Relaxed point defects in Sr2LaGa11O20 (Cm)

Each is one defect in a periodic cell, named by the atoms that it adds and removes. Nearby atoms may have rearranged, and its site needn't be the most stable one. Unless it was free, the lattice is the bulk crystal's, which may come from another functional.

One Sr vacancy (Ga22La2O40Sr3, charge -2), loosely relaxed in r2SCAN+rVV10:
67
Lattice="6.0159 5.812 4.8536 -6.0159 5.812 -4.8536 -3.1554 0 9.6464" pbc="T T T"
Ga -4.968 4.249 -1.728
Ga -4.963 7.369 -1.727
O -1.611 5.816 -1.169
O -4.514 5.808 -0.915
Ga -1.141 4.263 -0.395
Ga -1.138 7.366 -0.393
O 1.25 1.743 1.322
O 1.236 9.876 1.32
O -1.573 4.189 1.418
O -1.569 7.436 1.419
Sr -3.928 5.814 1.488
O 2.324 4.463 1.975
O 2.324 7.16 1.974
Ga -1.916 2.5 2.172
Ga -1.918 9.124 2.172
La 0.049 5.814 2.687
Ga -6.434 4.268 3.118
Ga -6.435 7.357 3.119
O -0.788 1.592 3.266
O -3.32 2.964 3.341
O -3.324 8.656 3.338
O -0.793 10.023 3.275
O -5.618 5.813 3.587
O -2.857 5.812 3.696
Ga 3.014 4.277 3.823
Ga 3.014 7.348 3.823
O 1.773 2.852 4.265
O -0.73 4.222 4.287
O -0.731 7.394 4.295
O 1.77 8.767 4.262
O 1.746 5.811 4.357
Ga -2.583 4.21 4.5
Ga -2.584 7.415 4.499
Sr 5.917 5.815 4.974
Ga 0.379 3.299 5.427
Ga 0.379 8.324 5.428
O 3.549 4.451 5.705
O 3.55 7.172 5.704
O 0.019 1.661 6.168
O 0.024 9.963 6.169
O -2.713 4.018 6.316
Ga 2.188 5.813 6.252
O -2.712 7.611 6.316
O 0.752 4.472 6.791
O 0.753 7.154 6.794
Ga -3.409 2.444 7.017
Ga -3.409 9.183 7.016
La -1.544 5.811 7.577
O -2.238 1.48 8.017
O -2.237 10.155 8.006
O 2.584 5.811 8.128
O -4.782 2.841 8.196
O -4.777 8.792 8.202
Ga 1.43 4.273 8.656
Ga 1.431 7.351 8.659
O 0.085 2.942 9.073
O 0.085 8.683 9.074
O 0.164 5.813 9.195
O -2.445 4.318 9.261
O -2.442 7.314 9.251
Sr 4.381 5.815 9.833
Ga -1.281 3.299 10.266
Ga -1.281 8.325 10.267
O 1.995 4.444 10.516
O 1.998 7.177 10.52
Ga 0.615 5.811 11.069
O 1.008 5.813 12.93

One Sr vacancy (Ga22La2O40Sr3, charge -1, atomic moments summing to 0.9 μB), loosely relaxed in r2SCAN+rVV10:
67
Lattice="6.0159 5.812 4.8536 -6.0159 5.812 -4.8536 -3.1554 0 9.6464" pbc="T T T"
O -4.329 5.81 -1.145
O -2.086 5.813 -0.544
Ga -1.177 4.203 -0.303
Ga -1.178 7.423 -0.302
O 1.177 1.82 1.235
O 1.172 9.798 1.234
O -5.912 4.208 1.341
O -5.914 7.416 1.341
Sr -3.901 5.813 1.43
O -1.357 4.054 1.531
O -1.359 7.571 1.532
O 2.281 4.468 1.959
O 2.282 7.157 1.959
Ga -1.855 2.4 2.234
Ga -1.857 9.225 2.233
La 0.035 5.812 2.739
Ga 1.084 1.647 3.037
Ga 1.084 9.975 3.035
Ga -6.434 4.271 3.131
Ga -6.433 7.352 3.133
O -3.282 2.926 3.348
O -3.281 8.7 3.349
O -0.717 1.536 3.378
O -0.718 10.09 3.375
O -2.795 5.814 3.603
O -5.675 5.81 3.703
Ga 3.015 4.287 3.812
Ga 3.017 7.338 3.812
O 1.799 2.835 4.269
O 1.799 8.788 4.268
O -0.734 4.227 4.4
O 1.767 5.813 4.362
O -0.733 7.399 4.399
Ga -2.593 4.221 4.472
Ga -2.592 7.406 4.474
Sr 5.955 5.811 4.894
Ga 0.409 3.253 5.451
Ga 0.41 8.371 5.452
O 3.596 4.457 5.699
O 3.601 7.166 5.7
Ga 2.227 5.812 6.248
O -2.828 4.108 6.285
O -2.825 7.52 6.287
O 0.802 4.464 6.78
O 0.805 7.161 6.779
Ga -3.446 2.506 6.985
Ga -3.446 9.12 6.985
La -1.428 5.816 7.464
O -2.242 1.495 7.906
O -2.242 10.132 7.904
O 2.617 5.812 8.133
O -4.829 2.892 8.169
O -4.825 8.737 8.173
Ga 1.435 4.28 8.654
Ga 1.436 7.344 8.654
O 0.039 2.987 9.029
O 0.034 8.631 9.023
O -2.516 4.379 9.123
O -2.517 7.241 9.128
O 0.159 5.811 9.175
Sr 4.289 5.811 9.968
Ga -1.345 3.394 10.187
Ga -1.345 8.227 10.186
O 1.959 4.431 10.52
O 1.961 7.193 10.52
Ga 0.583 5.812 11.048
O 0.998 5.812 12.905

One La vacancy (Ga22LaO40Sr4, charge -3), loosely relaxed in r2SCAN+rVV10:
67
Lattice="6.0159 5.812 4.8536 -6.0159 5.812 -4.8536 -3.1554 0 9.6464" pbc="T T T"
O -4.346 4.223 -3.495
O -4.354 7.4 -3.497
Ga -4.926 4.227 -1.752
Ga -4.93 7.399 -1.752
O -4.577 5.813 -0.937
O -1.839 5.809 -0.921
Ga -1.117 4.238 -0.33
Ga -1.135 7.388 -0.322
Sr -3.789 5.805 1.364
O -1.584 4.2 1.477
O -1.623 7.426 1.478
O 2.28 4.465 1.985
O 2.296 7.167 1.995
Ga -1.966 2.495 2.163
Ga -1.975 9.136 2.162
La 0.028 5.82 2.741
O -0.728 1.606 3.145
Ga -6.484 4.227 3.103
Ga -6.478 7.393 3.1
O -0.725 10.024 3.13
O -3.286 2.937 3.374
O -3.281 8.704 3.389
O -2.912 5.816 3.642
Ga 3.013 4.28 3.796
O -5.844 5.808 3.785
Ga 3.019 7.348 3.8
O 1.752 2.863 4.269
O 1.763 5.816 4.344
O 1.755 8.767 4.276
O -0.772 4.21 4.388
O -0.773 7.423 4.389
Ga -2.615 4.233 4.514
Ga -2.616 7.396 4.517
Sr 5.944 5.809 4.953
Ga 0.398 3.31 5.476
Ga 0.398 8.318 5.478
O 3.67 4.459 5.631
O 3.676 7.167 5.635
O 0.054 1.629 6.18
O -3.317 4.177 6.176
Sr -5.291 5.809 6.23
Ga 2.266 5.814 6.243
O -3.314 7.443 6.182
O 0.037 9.996 6.181
O 1.023 4.4 6.754
O 1.027 7.231 6.755
Ga -3.471 2.537 6.999
Ga -3.479 9.086 6.996
O -2.28 1.504 7.933
O -2.288 10.074 7.972
O -4.893 2.934 8.144
O 2.69 5.815 8.114
O -4.896 8.689 8.145
Ga 1.4 4.33 8.651
Ga 1.402 7.298 8.651
O 0.149 2.886 9.097
O 0.143 8.73 9.095
O 0.243 5.811 9.206
O -2.505 4.073 9.257
O -2.517 7.484 9.334
Sr 4.395 5.816 9.777
Ga -1.236 3.307 10.255
Ga -1.237 8.315 10.259
O 2.034 4.439 10.528
O 2.033 7.189 10.525
Ga 0.663 5.816 11.032
O 1.02 5.809 12.901

One La vacancy (Ga22LaO40Sr4, charge -2, atomic moments summing to 0.8 μB), loosely relaxed in r2SCAN+rVV10:
67
Lattice="6.0159 5.812 4.8536 -6.0159 5.812 -4.8536 -3.1554 0 9.6464" pbc="T T T"
O -4.35 4.232 -3.486
O -4.364 7.396 -3.487
Ga -4.921 4.237 -1.734
Ga -4.928 7.389 -1.733
O -1.768 5.809 -0.969
O -4.493 5.814 -0.945
Ga -1.058 4.251 -0.351
Ga -1.083 7.374 -0.341
Sr -3.806 5.803 1.378
O -1.546 4.202 1.457
O -1.594 7.416 1.461
O 2.332 4.468 1.98
O 2.354 7.166 1.991
Ga -1.923 2.515 2.156
Ga -1.93 9.111 2.155
La 0.037 5.819 2.703
Ga -6.519 4.237 3.084
Ga -6.512 7.381 3.083
O -0.728 10.06 3.136
O -0.734 1.569 3.155
O -3.26 2.965 3.358
O -3.254 8.679 3.375
O -2.91 5.817 3.642
Ga 3.016 4.277 3.829
O -5.861 5.807 3.767
Ga 3.027 7.35 3.833
O 1.749 2.867 4.272
O 1.754 8.762 4.275
O -0.763 4.206 4.355
O 1.753 5.817 4.351
O -0.762 7.426 4.357
Ga -2.598 4.254 4.525
Ga -2.598 7.378 4.528
Sr 5.942 5.811 4.976
Ga 0.384 3.305 5.463
Ga 0.388 8.322 5.464
O 3.634 4.466 5.674
O 3.644 7.157 5.677
O 0.024 1.628 6.166
O -3.325 4.156 6.171
Sr -5.303 5.813 6.231
Ga 2.211 5.813 6.245
O -3.321 7.465 6.178
O 0.014 9.997 6.166
O 0.976 4.394 6.766
O 0.985 7.238 6.766
Ga -3.508 2.518 6.979
Ga -3.522 9.106 6.975
O -2.312 1.506 7.919
O -2.319 10.078 7.946
O -4.878 2.928 8.168
O 2.572 5.813 8.175
O -4.888 8.692 8.166
Ga 1.425 4.197 8.613
Ga 1.433 7.432 8.614
O 0.147 2.852 9.098
O 0.138 8.761 9.092
O 0.25 5.813 9.159
O -2.432 4.15 9.28
O -2.456 7.42 9.375
Sr 4.384 5.813 9.802
Ga -1.231 3.279 10.276
Ga -1.227 8.345 10.285
O 1.949 4.455 10.496
O 1.959 7.17 10.493
Ga 0.64 5.815 11.101
O 1.037 5.806 12.949

One Ga vacancy (Ga21La2O40Sr4, charge -3), loosely relaxed in r2SCAN+rVV10:
67
Lattice="6.0159 5.812 4.8536 -6.0159 5.812 -4.8536 -3.1554 0 9.6464" pbc="T T T"
Ga -4.907 4.211 -1.63
Ga -4.913 7.405 -1.628
O -4.208 5.809 -1.042
Ga -1.089 4.141 -0.298
Ga -1.094 7.528 -0.29
O -1.729 9.925 0.52
O -1.756 1.619 0.552
O -5.893 4.248 1.324
O -5.896 7.376 1.325
O 1.566 1.618 1.445
Sr -3.794 5.81 1.361
O 1.585 10.01 1.447
O -1.522 4.248 1.506
O -1.526 7.356 1.514
O 2.325 4.457 2.022
O 2.335 7.169 2.029
Ga -1.833 2.442 2.145
Ga -1.828 9.164 2.146
La 0.219 5.811 2.732
O -3.309 2.895 3.204
O -3.308 8.73 3.203
O -0.716 10.024 3.331
O -0.719 1.612 3.351
O -3.287 5.812 3.727
Ga 3.075 4.328 3.916
O -6.23 5.81 3.904
Ga 3.077 7.282 3.928
O -0.834 4.255 4.325
O -0.829 7.374 4.322
O 1.744 2.923 4.393
Ga -2.681 4.211 4.371
O 1.875 5.803 4.357
Ga -2.675 7.412 4.365
O 1.744 8.692 4.393
Sr -9.065 5.804 4.763
Ga 0.285 3.329 5.495
Ga 0.288 8.294 5.497
O -3.116 4.219 6.165
O -3.109 7.408 6.157
Sr -5.445 5.834 6.286
Ga -3.573 2.56 6.905
Ga -3.573 9.065 6.894
O 0.158 4.272 7.035
O 0.161 7.351 7.034
La -1.649 5.819 7.635
O -2.294 1.665 7.835
O -2.294 9.96 7.823
Ga -0.465 1.628 7.93
O -5.003 8.511 7.947
Ga -0.465 9.994 7.929
O -4.99 3.103 7.982
O 2.498 5.813 8.083
Ga 1.378 4.348 8.533
Ga 1.379 7.278 8.536
O -4.439 5.829 8.578
O 0.262 2.737 9.245
O 0.264 8.882 9.241
O -2.395 4.136 9.311
O 0.065 5.815 9.257
O -2.399 7.503 9.318
Sr 4.21 5.81 9.851
Ga -1.15 3.25 10.331
Ga -1.143 8.375 10.336
O 1.981 4.442 10.444
O 1.984 7.183 10.452
Ga 0.635 5.813 11.053
O 1.106 5.803 12.865

One Ga vacancy (Ga21La2O40Sr4, charge -2, atomic moments summing to 0.8 μB), loosely relaxed in r2SCAN+rVV10:
67
Lattice="6.0159 5.812 4.8536 -6.0159 5.812 -4.8536 -3.1554 0 9.6464" pbc="T T T"
Ga -4.931 4.22 -1.62
Ga -4.941 7.401 -1.62
O -4.216 5.813 -1.047
Ga -1.072 4.161 -0.314
Ga -1.083 7.54 -0.303
O -1.741 9.913 0.53
O -1.806 1.559 0.602
O -5.873 4.251 1.326
Sr -3.756 5.812 1.346
O -5.876 7.373 1.33
O 1.523 1.616 1.449
O -1.487 4.238 1.496
O -1.487 7.351 1.512
O 1.553 10.019 1.456
O 2.339 4.461 1.997
O 2.354 7.168 2.011
Ga -1.825 2.464 2.149
Ga -1.811 9.137 2.15
La 0.234 5.805 2.761
Ga -6.484 4.204 3.071
Ga -6.485 7.416 3.074
O -3.32 2.903 3.203
O -3.317 8.725 3.197
O -0.745 10.037 3.345
O -0.749 1.607 3.372
O -3.279 5.811 3.715
Ga 3.083 4.314 3.904
O -6.224 5.809 3.924
Ga 3.083 7.282 3.931
O -0.839 4.257 4.343
O -0.829 7.378 4.331
O 1.738 2.925 4.374
Ga -2.686 4.215 4.382
O 1.888 5.793 4.363
Ga -2.675 7.406 4.369
O 1.74 8.689 4.373
Sr -9.073 5.802 4.757
Ga 0.295 3.323 5.489
Ga 0.299 8.301 5.49
O -3.128 4.218 6.173
O -3.112 7.412 6.158
Sr -5.463 5.851 6.294
Ga -3.568 2.554 6.899
Ga -3.566 9.074 6.877
O 0.191 4.269 7.031
O 0.196 7.356 7.03
La -1.656 5.824 7.603
O -2.29 1.63 7.797
O -2.289 9.998 7.775
O -4.99 8.527 7.936
O -4.968 3.076 8.006
O 2.471 5.814 8.156
Ga 1.304 4.22 8.568
O -4.443 5.841 8.577
Ga 1.308 7.405 8.573
O 0.129 5.817 9.218
O 0.232 2.714 9.262
O -2.377 4.142 9.271
O -2.385 7.512 9.284
O 0.233 8.906 9.256
Sr 4.3 5.813 9.944
Ga -1.192 3.237 10.342
O 2.001 4.446 10.394
O 2.001 7.185 10.411
Ga -1.179 8.392 10.354
Ga 0.634 5.814 11.046
O 1.11 5.798 12.853

One interstitial O atom (Ga22La2O41Sr4, charge -2), loosely relaxed in r2SCAN+rVV10:
69
Lattice="6.0159 5.812 4.8536 -6.0159 5.812 -4.8536 -3.1554 0 9.6464" pbc="T T T"
Ga -4.934 4.274 -1.712
Ga -4.927 7.344 -1.709
O -1.753 2.988 -1.396
O -1.748 8.643 -1.386
O -4.121 5.807 -1.09
Ga -1.045 4.384 -0.27
Ga -1.046 7.244 -0.259
O -1.752 5.802 0.862
O 1.571 1.557 1.356
Sr -4.109 5.825 1.432
O 1.569 10.06 1.354
O -0.594 3.568 1.46
O -0.636 8.041 1.48
O 2.276 4.454 1.983
O 2.283 7.172 1.984
Ga -1.755 2.354 2.214
Ga -1.774 9.278 2.219
La 0.003 5.818 2.656
O -3.26 2.917 3.22
O -3.274 8.711 3.227
O -0.716 1.42 3.392
O -0.723 10.199 3.395
O -3.093 5.815 3.65
O -5.937 5.818 3.734
Ga 2.98 4.264 3.852
Ga 2.985 7.361 3.852
O 1.696 2.863 4.294
O 1.688 8.75 4.284
Ga -2.683 4.203 4.403
O -0.849 4.267 4.396
O 1.712 5.814 4.378
Ga -2.687 7.426 4.408
O -0.854 7.352 4.419
Sr 5.89 5.806 4.926
Ga 0.307 3.3 5.438
Ga 0.31 8.33 5.442
O 3.534 4.477 5.722
O 3.542 7.151 5.721
O -0.049 1.652 6.203
O -3.147 4.132 6.162
Sr -5.493 5.814 6.2
O -3.154 7.496 6.166
O -0.039 9.984 6.2
Ga 2.147 5.815 6.26
O 0.692 4.457 6.808
O 0.702 7.178 6.812
Ga -3.578 2.543 7.029
Ga -3.584 9.087 7.028
La -1.655 5.814 7.482
O -2.368 1.496 7.923
O -2.362 10.115 7.925
Ga -0.554 1.62 7.983
Ga -0.547 10.017 7.977
O -4.14 5.82 8.103
O 2.54 5.812 8.136
Ga 1.356 4.271 8.655
Ga 1.368 7.359 8.654
O -2.33 4.16 8.997
O -2.327 7.453 9.029
O 0.115 2.85 9.175
O 0.116 5.818 9.176
O 0.13 8.786 9.166
Sr 4.162 5.816 9.988
Ga -1.41 3.277 10.309
Ga -1.371 8.348 10.303
O 1.928 4.43 10.525
O 1.93 7.2 10.525
Ga 0.539 5.812 11.049
O 0.965 5.811 12.92

One interstitial O atom (Ga22La2O41Sr4, charge -1, atomic moments summing to 0.9 μB), loosely relaxed in r2SCAN+rVV10:
69
Lattice="6.0159 5.812 4.8536 -6.0159 5.812 -4.8536 -3.1554 0 9.6464" pbc="T T T"
Ga -4.949 4.257 -1.723
Ga -4.938 7.355 -1.724
O -4.13 5.803 -1.15
Ga -1.007 4.273 -0.255
Ga -1.007 7.372 -0.247
O -1.808 5.834 0.604
O 1.539 1.594 1.335
O 1.53 10.021 1.334
Sr -4.143 5.844 1.385
O -0.742 3.669 1.529
O -0.77 7.955 1.549
O 2.286 4.455 1.993
O 2.297 7.163 1.987
Ga -1.797 2.34 2.237
Ga -1.816 9.29 2.249
La 0.001 5.83 2.7
O -3.271 2.912 3.257
O -3.291 8.707 3.259
O -0.72 1.431 3.386
O -0.729 10.189 3.396
O -2.987 5.812 3.54
O -5.899 5.817 3.739
Ga 2.985 7.359 3.847
Ga 2.982 4.265 3.851
O 1.704 2.856 4.297
O 1.689 8.745 4.279
Ga -2.686 4.223 4.41
O -0.849 4.272 4.433
O 1.703 5.807 4.374
Ga -2.694 7.402 4.414
O -0.862 7.337 4.478
Sr 5.884 5.801 4.927
Ga 0.316 3.291 5.445
Ga 0.32 8.334 5.453
O 3.535 4.471 5.718
O 3.541 7.154 5.713
O -0.059 1.646 6.198
O -3.166 4.19 6.183
Sr -5.578 5.799 6.203
O -3.194 7.432 6.182
O -0.021 9.989 6.201
Ga 2.153 5.814 6.254
O 0.688 4.458 6.816
O 0.703 7.175 6.828
Ga -3.561 2.548 7.004
Ga -3.566 9.078 7
La -1.567 5.825 7.488
O -2.361 1.534 7.948
O -2.347 10.09 7.923
Ga -0.545 1.608 7.979
Ga -0.532 10.024 7.974
O 2.555 5.807 8.124
O -4.9 2.984 8.229
O -4.248 5.818 8.179
O -4.892 8.66 8.239
Ga 1.381 4.268 8.653
Ga 1.397 7.358 8.659
O -2.316 4.199 9.046
O -2.317 7.432 9.059
O 0.143 2.841 9.163
O 0.134 5.818 9.185
O 0.157 8.793 9.167
Sr 4.186 5.807 9.976
Ga -1.317 3.293 10.289
Ga -1.296 8.329 10.289
O 1.939 4.428 10.522
O 1.952 7.194 10.525
Ga 0.56 5.809 11.062
O 0.969 5.812 12.928

One interstitial Sr atom (Ga22La2O40Sr5, charge +2), loosely relaxed in r2SCAN+rVV10:
69
Lattice="6.0159 5.812 4.8536 -6.0159 5.812 -4.8536 -3.1554 0 9.6464" pbc="T T T"
O -4.366 4.277 -3.4
Ga -4.899 4.259 -1.645
Ga -4.629 7.269 -1.612
O -4.299 5.698 -0.624
Ga -1.045 4.245 -0.363
Ga -1.063 7.428 -0.362
Sr -0.128 0.049 0.29
O -1.492 4.15 1.436
O -1.557 7.471 1.423
Sr -3.924 3.854 1.509
Sr -4.028 6.919 1.59
O 2.384 7.19 1.994
O 2.372 4.457 2.064
Ga -1.877 9.172 2.179
Ga -1.547 2.454 2.316
La 0.253 5.829 2.461
O -0.414 1.206 2.912
O -3.337 8.642 3.281
O -5.967 5.886 3.43
O -0.698 9.826 3.378
O -3.046 2.739 3.477
O -3.366 5.687 3.783
Ga 3.057 4.308 3.909
Ga 3.028 7.354 3.852
O -0.757 4.054 3.973
O -0.965 6.962 4.337
O 1.549 8.595 4.258
O 1.748 5.781 4.38
O 1.796 2.801 4.481
Ga -2.53 4.214 4.494
Ga -2.76 7.31 4.469
Ga -0.011 8.158 5.262
Ga 0.28 3.492 5.368
O 3.627 4.551 5.759
O 3.509 7.391 5.769
Sr -5.293 5.67 5.981
O -0.358 1.892 6.101
O -0.397 9.775 6.11
O -2.883 4.142 6.303
Ga 2.17 5.935 6.251
O -7.201 7.355 6.288
O -3.052 7.482 6.277
O 0.646 4.596 6.766
O 0.82 7.366 6.774
Ga -3.546 2.516 7.018
Ga -3.538 9.157 6.998
La -1.611 5.83 7.731
Ga -0.731 1.69 7.906
Ga -0.684 10.054 7.917
O -4.982 3.055 8.107
O 2.555 5.789 8.104
O -4.916 8.698 8.17
O -2.454 9.998 8.215
O -2.487 1.742 8.29
O -4.434 5.835 8.389
Ga 1.387 4.31 8.632
Ga 1.429 7.341 8.702
O 0.105 2.925 9.022
O 0.214 8.891 9.121
O 0.167 5.878 9.224
O -2.376 7.373 9.428
O -2.371 4.33 9.516
Sr 4.343 5.823 9.739
Ga -1.159 8.427 10.328
Ga -1.125 3.234 10.377
O 1.972 4.451 10.5
O 2.015 7.176 10.552
Ga 0.659 5.825 11.117
O 1.044 5.861 12.994

One interstitial La atom (Ga22La3O40Sr4, charge +3), loosely relaxed in r2SCAN+rVV10:
69
Lattice="6.0159 5.812 4.8536 -6.0159 5.812 -4.8536 -3.1554 0 9.6464" pbc="T T T"
O -4.393 4.276 -3.404
Ga -4.918 4.263 -1.657
Ga -4.598 7.251 -1.593
O -4.28 5.663 -0.6
Ga -1.039 4.244 -0.37
Ga -1.066 7.433 -0.352
Sr -0.098 0.055 0.264
O -1.543 4.148 1.43
O -1.564 7.474 1.43
La -3.911 3.762 1.492
Sr -4.039 6.951 1.585
O 2.395 7.196 1.997
O 2.397 4.463 2.072
Ga -1.883 9.175 2.185
Ga -1.462 2.456 2.379
La 0.287 5.826 2.418
O -0.386 1.141 2.925
O -3.347 8.644 3.282
O -3.046 2.747 3.468
O -5.996 5.904 3.457
O -0.699 9.714 3.459
O -3.377 5.651 3.729
Ga 3.049 7.342 3.842
O -0.754 3.982 3.92
Ga 3.072 4.312 3.919
O 1.555 8.6 4.266
O 1.769 5.798 4.374
O -0.989 6.889 4.351
Ga -2.786 7.279 4.441
O 1.801 2.804 4.486
Ga -2.506 4.228 4.502
Ga -0.091 8.187 5.183
Ga 0.28 3.499 5.363
O 3.647 4.578 5.778
O 3.49 7.47 5.802
Sr -5.295 5.66 5.995
O -0.374 1.906 6.097
O -0.317 9.805 6.124
Ga 2.165 5.944 6.247
O -2.881 4.153 6.298
O -7.19 7.354 6.304
O -3.062 7.467 6.252
O 0.642 4.627 6.745
O 0.849 7.443 6.734
Ga -3.554 2.526 7.012
Ga -3.558 9.135 6.978
La -1.633 5.829 7.745
Ga -0.743 1.711 7.904
Ga -0.691 10.069 7.931
O -4.992 3.065 8.103
O 2.547 5.806 8.1
O -4.918 8.696 8.173
O -2.458 9.979 8.181
O -2.496 1.79 8.304
O -4.42 5.839 8.392
Ga 1.38 4.317 8.626
Ga 1.414 7.331 8.717
O 0.086 2.953 9.011
O 0.219 8.897 9.118
O 0.161 5.889 9.221
O -2.38 7.363 9.46
O -2.386 4.358 9.595
Sr 4.316 5.815 9.769
Ga -1.156 8.427 10.329
Ga -1.118 3.233 10.393
O 1.975 4.454 10.49
O 2.026 7.176 10.55
Ga 0.669 5.821 11.119
O 1.064 5.868 12.998

One interstitial Ga atom (Ga23La2O40Sr4, charge +3), loosely relaxed in r2SCAN+rVV10:
69
Lattice="6.0159 5.812 4.8536 -6.0159 5.812 -4.8536 -3.1554 0 9.6464" pbc="T T T"
Ga -4.791 4.203 -1.761
Ga -4.791 7.421 -1.761
O -1.61 5.814 -1.093
O -4.57 5.811 -0.932
Ga -1.092 4.253 -0.337
Sr -7.266 5.81 -0.278
Ga -1.092 7.374 -0.338
O -1.514 4.228 1.443
Sr -3.838 5.814 1.411
O -1.519 7.397 1.441
O 2.173 4.412 1.992
O 2.175 7.219 1.992
Ga -1.925 2.547 2.112
Ga -1.926 9.079 2.111
O -0.587 1.556 2.814
La -0.073 5.818 2.847
O -0.586 10.068 2.811
Ga -6.425 4.26 3.109
Ga -6.425 7.365 3.109
O -3.236 2.895 3.375
O -3.239 8.73 3.373
O -2.792 5.814 3.623
O -5.705 5.813 3.723
Ga 2.987 4.233 3.859
Ga 2.987 7.393 3.859
O 1.794 2.822 4.342
O 1.811 5.813 4.329
O 1.794 8.803 4.342
O -0.753 4.162 4.441
O -0.755 7.466 4.444
Ga -2.588 4.214 4.47
Ga -2.589 7.414 4.47
Ga 0.431 3.27 5.517
Sr 5.753 5.811 5.513
Ga 0.432 8.356 5.517
O 3.542 4.455 5.684
O 3.544 7.171 5.684
O -7.39 4.256 6.13
O -7.394 7.372 6.129
O -0.004 1.615 6.176
Sr -5.356 5.814 6.163
O 0 10.012 6.178
O -3.051 4.296 6.254
Ga 2.193 5.813 6.261
O -3.056 7.331 6.253
O 0.773 4.485 6.847
O 0.776 7.143 6.847
Ga -3.417 2.698 7.061
Ga -3.417 8.929 7.061
La -1.402 5.818 7.496
O -2.313 1.408 7.921
O -2.312 10.218 7.921
O -4.862 2.917 8.175
O 2.64 5.813 8.158
O -4.863 8.71 8.174
Ga 1.516 4.295 8.708
Ga 1.516 7.331 8.707
O -2.404 4.096 9.05
O 0.175 2.915 9.084
O -2.404 7.532 9.05
O 0.174 8.709 9.082
O 0.218 5.813 9.252
Ga -1.251 3.233 10.23
Ga -1.252 8.396 10.23
O 2.148 4.442 10.643
O 2.144 7.185 10.644
Ga 0.144 5.816 11.074
Ga 2.739 5.813 11.889
O 1.055 5.813 12.803

One interstitial Ga atom (Ga23La2O40Sr4, charge +1), loosely relaxed in r2SCAN+rVV10:
69
Lattice="6.0159 5.812 4.8536 -6.0159 5.812 -4.8536 -3.1554 0 9.6464" pbc="T T T"
Ga -4.926 4.249 -1.674
Ga -4.711 7.318 -1.696
O -4.168 5.731 -0.943
Ga -0.97 4.199 -0.332
Ga -1.038 7.422 -0.338
Sr -0.024 0.021 0.142
Ga -3.779 3.311 1.346
Sr -3.922 6.398 1.443
O 1.544 10.011 1.4
O -0.871 3.975 1.499
O -1.494 7.467 1.462
O 2.332 4.482 2.005
O 2.364 7.168 1.972
Ga -1.914 9.162 2.195
Ga -1.501 2.451 2.352
La 0.197 5.838 2.662
O -0.489 1.126 2.993
O -3.374 8.615 3.24
O -3.004 2.668 3.497
O -0.719 9.712 3.475
O -3.316 5.715 3.736
O -6.057 5.834 3.759
Ga 3.05 7.339 3.8
Ga 3.048 4.286 3.888
O -0.78 4.051 4.125
O 1.535 8.545 4.189
O 1.797 2.812 4.403
Ga -2.604 4.21 4.443
O 1.787 5.78 4.387
Ga -2.842 7.319 4.468
O -1.02 6.977 4.58
Ga -0.078 8.376 5.195
Ga 0.333 3.382 5.428
O 3.661 4.556 5.757
O 3.503 7.435 5.759
O -0.379 9.945 6.099
O -0.143 1.742 6.157
O -3.006 4.173 6.245
Sr -5.395 5.707 6.174
Ga 2.189 5.917 6.242
O -7.382 7.426 6.179
O -3.236 7.447 6.263
O 0.645 4.611 6.746
O 0.944 7.508 6.693
Ga -3.521 2.524 6.985
Ga -3.549 9.152 6.985
La -1.602 5.849 7.567
Ga -0.574 10.047 7.923
O -2.401 1.551 8.02
Ga -0.597 1.625 7.951
O -4.929 3.002 8.138
O 2.551 5.778 8.083
O -2.382 9.926 8.147
O -4.904 8.695 8.189
O -4.488 5.802 8.521
Ga 1.383 4.29 8.606
Ga 1.425 7.346 8.677
O 0.162 2.892 9.065
O -2.278 4.175 9.077
O 0.206 8.818 9.111
O 0.156 5.864 9.157
O -2.361 7.33 9.338
Sr 4.248 5.882 9.82
Ga -1.182 3.3 10.292
Ga -1.187 8.377 10.281
O 1.972 4.462 10.486
O 1.96 7.18 10.532
Ga 0.625 5.818 11.069
O 1.032 5.825 12.962

One interstitial Ga atom (Ga23La2O40Sr4, charge +2, atomic moments summing to 0.6 μB), loosely relaxed in r2SCAN+rVV10:
69
Lattice="6.0159 5.812 4.8536 -6.0159 5.812 -4.8536 -3.1554 0 9.6464" pbc="T T T"
Ga -4.806 4.21 -1.747
Ga -4.808 7.416 -1.746
O -1.705 5.814 -1.076
O -4.609 5.813 -0.899
Ga -1.109 4.257 -0.37
Ga -1.112 7.373 -0.369
Sr -7.276 5.811 -0.265
O -1.496 4.231 1.421
Sr -3.852 5.813 1.427
O -1.501 7.395 1.421
O 2.057 4.38 2.004
O 2.059 7.25 2.005
Ga -1.927 2.559 2.096
Ga -1.928 9.069 2.096
O -0.605 1.571 2.836
O -0.603 10.056 2.831
La -0.126 5.815 2.882
Ga -6.436 4.269 3.137
Ga -6.436 7.356 3.137
O -3.274 2.951 3.315
O -3.275 8.676 3.314
O -2.732 5.814 3.6
O -5.656 5.812 3.728
Ga 2.978 4.215 3.852
Ga 2.98 7.412 3.853
O 1.822 5.814 4.321
O 1.802 2.802 4.374
O 1.803 8.824 4.373
O -0.756 4.144 4.464
Ga -2.597 4.212 4.475
Ga -2.598 7.416 4.474
O -0.757 7.485 4.465
Ga 0.427 3.255 5.543
Sr 5.783 5.812 5.478
Ga 0.429 8.371 5.543
O -3.622 1.428 5.716
O 3.569 4.46 5.661
O 3.571 7.166 5.662
O -3.617 10.198 5.715
O -7.398 4.273 6.143
O -7.404 7.355 6.142
O -0.014 1.603 6.201
Sr -5.354 5.816 6.166
O -0.009 10.024 6.202
O -3.052 4.339 6.258
Ga 2.201 5.813 6.254
O -3.055 7.287 6.257
O 0.783 4.487 6.858
O 0.785 7.14 6.859
Ga -3.344 2.714 7.074
Ga -3.343 8.912 7.075
La -1.361 5.814 7.454
O -2.327 1.402 8.022
O -2.327 10.223 8.024
O -4.867 2.917 8.12
O 2.654 5.813 8.134
O -4.869 8.71 8.118
Ga 1.552 4.284 8.736
Ga 1.553 7.341 8.736
O -2.413 4.124 9.02
O -2.415 7.505 9.021
O 0.178 2.92 9.118
O 0.175 8.701 9.113
O 0.274 5.813 9.306
Ga -1.3 3.206 10.211
Ga -1.301 8.422 10.211
Ga -0.051 5.815 11.09
Ga 2.737 5.812 11.839
O 1.016 5.812 12.684
